Relaxed structures: P63/mmc MoTe2(0001) on F-43m AgI(111)B

7 cells of MoTe2(0001) on 4 of AgI(111)B, with [1-540] along [10-1]; the film is strained by −1.8% and −1.8% in the plane and +1.5% along its normal. The learned potential PET-MAD placed the film on the substrate, for up to three pairs of terminations. DFT then relaxed up to 6 Å on each side of the interface, with the rest of the substrate held and the rest of the film rigid, and the same atoms of each slab alone.

The interface (24 Ag, 24 I, 28 Mo and 56 Te atoms), relaxed in r2SCAN+rVV10:
132
Lattice="9.2098 0 0 -4.6049 7.9759 0 0 0 61.44" pbc="T T F"
I 6.871 2.303 6.912
I 0.183 6.131 6.891
I 4.416 6.168 6.913
I 2.266 2.482 6.966
Ag 4.435 0.828 7.45
Ag 0.077 0.861 7.569
Ag -2.313 5.095 7.603
Ag 2.315 1.248 9.508
Ag 6.909 1.225 9.525
Ag -0.002 5.237 9.543
Ag 4.601 5.226 9.538
I 0 2.659 10.646
I 4.605 2.659 10.646
I -2.302 6.647 10.646
I 2.302 6.647 10.646
Ag 0 2.659 13.466
Ag 4.605 2.659 13.466
Ag -2.302 6.647 13.466
Ag 2.302 6.647 13.466
I 0 0 14.406
I 4.605 0 14.406
I -2.302 3.988 14.406
I 2.302 3.988 14.406
Ag 0 0 17.226
Ag 4.605 0 17.226
Ag -2.302 3.988 17.226
Ag 2.302 3.988 17.226
I 2.302 1.329 18.166
I 6.907 1.329 18.166
I 0 5.317 18.166
I 4.605 5.317 18.166
Ag 2.302 1.329 20.986
Ag 6.907 1.329 20.986
Ag 0 5.317 20.986
Ag 4.605 5.317 20.986
I 4.614 2.65 21.908
I -2.309 6.645 21.894
I 0.011 2.658 21.959
I 2.298 6.647 21.96
Ag 5.087 2.261 24.642
Ag -2.793 6.627 24.658
Ag 0.252 2.702 24.819
Ag 2.135 6.653 24.819
I 2.701 3.915 25.54
I -2.191 4.013 25.634
I -0.304 7.798 25.703
I 8.989 0.093 25.807
Ag 0.377 5.081 26.647
Te 5.354 0.596 29.412
Te -0.587 1.725 29.406
Te 2.712 2.841 29.414
Te 5.975 3.998 29.419
Te 0.081 5.135 29.436
Te 3.366 6.272 29.4
Te -2.561 7.418 29.395
Mo 7.316 0.197 31.227
Mo 1.385 1.337 31.227
Mo 4.677 2.477 31.24
Mo -1.256 3.611 31.224
Mo 2.067 4.75 31.225
Mo 5.336 5.902 31.227
Mo -0.586 7.056 31.215
Te 5.343 0.575 33.049
Te -0.585 1.719 33.047
Te 0.075 5.141 33.025
Te 3.367 6.274 33.048
Te -2.553 7.417 33.044
Te 2.702 2.852 33.053
Te 5.993 4.002 33.052
Te 7.316 0.208 36.566
Te 1.395 1.348 36.566
Te 4.684 2.487 36.566
Te -1.236 3.627 36.566
Te 2.053 4.766 36.566
Te 5.342 5.905 36.566
Te -0.579 7.045 36.566
Mo 5.341 0.588 38.384
Mo -0.58 1.727 38.384
Mo 2.709 2.867 38.384
Mo 5.999 4.006 38.384
Mo 0.078 5.146 38.384
Mo 3.367 6.285 38.384
Mo -2.554 7.424 38.384
Te 7.316 0.208 40.203
Te 1.395 1.348 40.203
Te 4.684 2.487 40.203
Te -1.236 3.626 40.203
Te 2.053 4.766 40.203
Te 5.342 5.905 40.203
Te -0.578 7.045 40.203
Te 5.344 0.591 43.797
Te -0.576 1.73 43.797
Te 2.713 2.869 43.797
Te 6.002 4.009 43.797
Te 0.082 5.148 43.797
Te 3.371 6.288 43.797
Te -2.55 7.427 43.797
Mo 7.319 0.211 45.615
Mo 1.399 1.351 45.615
Mo 4.688 2.49 45.615
Mo -1.232 3.629 45.615
Mo 2.057 4.769 45.615
Mo 5.346 5.908 45.615
Mo -0.575 7.048 45.615
Te 5.345 0.59 47.435
Te -0.575 1.729 47.435
Te 2.714 2.869 47.435
Te 6.003 4.008 47.435
Te 0.083 5.147 47.435
Te 3.372 6.287 47.435
Te -2.549 7.426 47.435
Te 7.319 0.202 50.941
Te 1.399 1.341 50.941
Te 4.688 2.481 50.941
Te -1.233 3.62 50.941
Te 2.057 4.76 50.941
Te 5.346 5.899 50.941
Te -0.575 7.038 50.941
Mo 5.344 0.582 52.758
Mo -0.577 1.722 52.758
Mo 2.712 2.861 52.758
Mo 6.002 4.001 52.758
Mo 0.081 5.14 52.758
Mo 3.37 6.279 52.758
Mo -2.55 7.419 52.758
Te 7.321 0.202 54.569
Te 1.4 1.341 54.569
Te 4.689 2.481 54.569
Te -1.231 3.62 54.569
Te 2.058 4.76 54.569
Te 5.347 5.899 54.569
Te -0.573 7.038 54.569

The strained slab of P63/mmc MoTe2(0001) alone (28 Mo and 56 Te atoms), relaxed in r2SCAN+rVV10:
84
Lattice="9.2098 0 0 -4.6049 7.9759 0 0 0 38.4" pbc="T T F"
Te 5.345 0.572 6.636
Te -0.575 1.713 6.633
Te 2.715 2.851 6.634
Te 6.003 3.99 6.633
Te 0.082 5.13 6.634
Te 3.372 6.27 6.633
Te -2.549 7.409 6.634
Mo 7.32 0.194 8.446
Mo 1.398 1.334 8.446
Mo 4.688 2.472 8.446
Mo -1.234 3.612 8.445
Mo 2.055 4.752 8.446
Mo 5.345 5.89 8.446
Mo -0.577 7.03 8.447
Te 5.345 0.571 10.264
Te -0.577 1.713 10.263
Te 2.713 2.852 10.263
Te 6.002 3.99 10.262
Te 0.082 5.131 10.264
Te 3.371 6.27 10.263
Te -2.551 7.409 10.263
Te 7.316 0.19 13.764
Te 1.395 1.33 13.764
Te 4.684 2.469 13.764
Te -1.236 3.608 13.764
Te 2.053 4.748 13.764
Te 5.342 5.887 13.764
Te -0.578 7.027 13.764
Mo 5.341 0.57 15.582
Mo -0.58 1.709 15.582
Mo 2.71 2.849 15.582
Mo 5.999 3.988 15.582
Mo 0.078 5.127 15.582
Mo 3.367 6.267 15.582
Mo -2.553 7.406 15.582
Te 7.316 0.19 17.402
Te 1.396 1.329 17.402
Te 4.685 2.469 17.402
Te -1.236 3.608 17.402
Te 2.053 4.748 17.402
Te 5.343 5.887 17.402
Te -0.578 7.026 17.402
Te 5.345 0.572 20.995
Te -0.576 1.712 20.995
Te 2.713 2.851 20.995
Te 6.003 3.991 20.995
Te 0.082 5.13 20.995
Te 3.371 6.269 20.995
Te -2.549 7.409 20.995
Mo 7.32 0.193 22.813
Mo 1.399 1.333 22.813
Mo 4.689 2.472 22.813
Mo -1.232 3.611 22.813
Mo 2.057 4.751 22.813
Mo 5.346 5.89 22.813
Mo -0.574 7.029 22.813
Te 5.346 0.572 24.633
Te -0.575 1.711 24.633
Te 2.714 2.85 24.633
Te 6.004 3.99 24.633
Te 0.083 5.129 24.633
Te 3.372 6.269 24.633
Te -2.548 7.408 24.633
Te 7.32 0.184 28.14
Te 1.399 1.323 28.14
Te 4.688 2.463 28.14
Te -1.232 3.602 28.14
Te 2.057 4.741 28.14
Te 5.346 5.881 28.14
Te -0.574 7.02 28.14
Mo 5.344 0.564 29.956
Mo -0.576 1.704 29.956
Mo 2.713 2.843 29.956
Mo 6.002 3.982 29.956
Mo 0.081 5.122 29.956
Mo 3.371 6.261 29.956
Mo -2.55 7.401 29.956
Te 7.321 0.184 31.767
Te 1.401 1.323 31.767
Te 4.69 2.462 31.767
Te -1.231 3.602 31.767
Te 2.058 4.741 31.767
Te 5.348 5.881 31.767
Te -0.573 7.02 31.767

The interface (24 Ag, 24 I, 28 Mo and 56 Te atoms), relaxed in r2SCAN+rVV10:
132
Lattice="9.2098 0 0 -4.6049 7.9759 0 0 0 64.8" pbc="T T F"
I -0.643 5.517 6.685
Ag 0.673 6.465 8.71
I 4.343 3.418 10.441
I -0.057 3.746 10.543
I -2.132 7.249 10.46
I 2.329 7.586 10.51
Ag 1.876 1.879 10.936
Ag 6.828 2.365 11.16
Ag 4.642 6.099 11.206
Ag 0 2.659 13.217
Ag 4.605 2.659 13.217
Ag -2.302 6.647 13.217
Ag 2.302 6.647 13.217
I 0 0 14.157
I 4.605 0 14.157
I -2.302 3.988 14.157
I 2.302 3.988 14.157
Ag 0 0 16.977
Ag 4.605 0 16.977
Ag -2.302 3.988 16.977
Ag 2.302 3.988 16.977
I 2.302 1.329 17.917
I 6.907 1.329 17.917
I 0 5.317 17.917
I 4.605 5.317 17.917
Ag 2.302 1.329 20.737
Ag 6.907 1.329 20.737
Ag 0 5.317 20.737
Ag 4.605 5.317 20.737
I 0 2.659 21.677
I 4.605 2.659 21.677
I -2.302 6.647 21.677
I 2.302 6.647 21.677
Ag 0.167 2.678 24.498
Ag 4.646 2.664 24.509
Ag -2.265 6.549 24.503
Ag 2.216 6.695 24.499
I -4.583 7.952 25.249
I 4.557 0.008 25.517
I -2.2 3.914 25.459
I 2.383 4.054 25.508
Ag -4.518 7.94 28.007
Ag 6.242 3.387 28.121
Ag 4.545 0.938 28.206
Ag 3.268 3.629 28.164
I 7.045 1.063 29.319
I 2.107 1.436 29.334
I 4.918 5.461 29.337
Te 5.491 0.816 32.986
Te -0.409 1.958 32.974
Te 2.88 3.105 32.978
Te 6.169 4.225 32.982
Te 0.242 5.374 32.971
Te 3.524 6.522 32.979
Te -2.39 7.642 32.976
Mo 7.475 0.443 34.791
Mo 1.562 1.576 34.787
Mo 4.845 2.717 34.799
Mo -1.068 3.857 34.795
Mo 2.211 4.998 34.794
Mo 5.501 6.13 34.79
Mo -0.419 7.266 34.797
Te 5.503 0.815 36.614
Te -0.411 1.954 36.609
Te 2.871 3.097 36.612
Te 6.166 4.234 36.614
Te 0.244 5.372 36.617
Te 3.53 6.517 36.61
Te -2.393 7.651 36.61
Te 7.475 0.438 40.131
Te 1.555 1.577 40.131
Te 4.844 2.717 40.131
Te -1.077 3.856 40.131
Te 2.213 4.996 40.131
Te 5.502 6.135 40.131
Te -0.419 7.274 40.131
Mo 5.5 0.818 41.95
Mo -0.42 1.957 41.95
Mo 2.869 3.096 41.95
Mo 6.158 4.236 41.95
Mo 0.238 5.375 41.95
Mo 3.527 6.515 41.95
Mo -2.394 7.654 41.95
Te 7.476 0.438 43.769
Te 1.555 1.577 43.769
Te 4.844 2.717 43.769
Te -1.076 3.856 43.769
Te 2.213 4.995 43.769
Te 5.502 6.135 43.769
Te -0.419 7.274 43.769
Te 5.504 0.82 47.362
Te -0.416 1.96 47.362
Te 2.873 3.099 47.362
Te 6.162 4.239 47.362
Te 0.241 5.378 47.362
Te 3.531 6.517 47.362
Te -2.39 7.657 47.362
Mo 7.479 0.441 49.18
Mo 1.559 1.58 49.18
Mo 4.848 2.72 49.18
Mo -1.073 3.859 49.18
Mo 2.216 4.999 49.18
Mo 5.506 6.138 49.18
Mo -0.415 7.277 49.18
Te 5.505 0.82 51
Te -0.415 1.959 51
Te 2.874 3.098 51
Te 6.163 4.238 51
Te 0.242 5.377 51
Te 3.532 6.516 51
Te -2.389 7.656 51
Te 7.479 0.432 54.507
Te 1.559 1.571 54.507
Te 4.848 2.71 54.507
Te -1.073 3.85 54.507
Te 2.216 4.989 54.507
Te 5.506 6.129 54.507
Te -0.415 7.268 54.507
Mo 5.504 0.812 56.324
Mo -0.417 1.952 56.324
Mo 2.872 3.091 56.324
Mo 6.161 4.23 56.324
Mo 0.241 5.37 56.324
Mo 3.53 6.509 56.324
Mo -2.391 7.649 56.324
Te 7.481 0.431 58.135
Te 1.56 1.571 58.135
Te 4.849 2.71 58.135
Te -1.071 3.85 58.135
Te 2.218 4.989 58.135
Te 5.507 6.129 58.135
Te -0.414 7.268 58.135
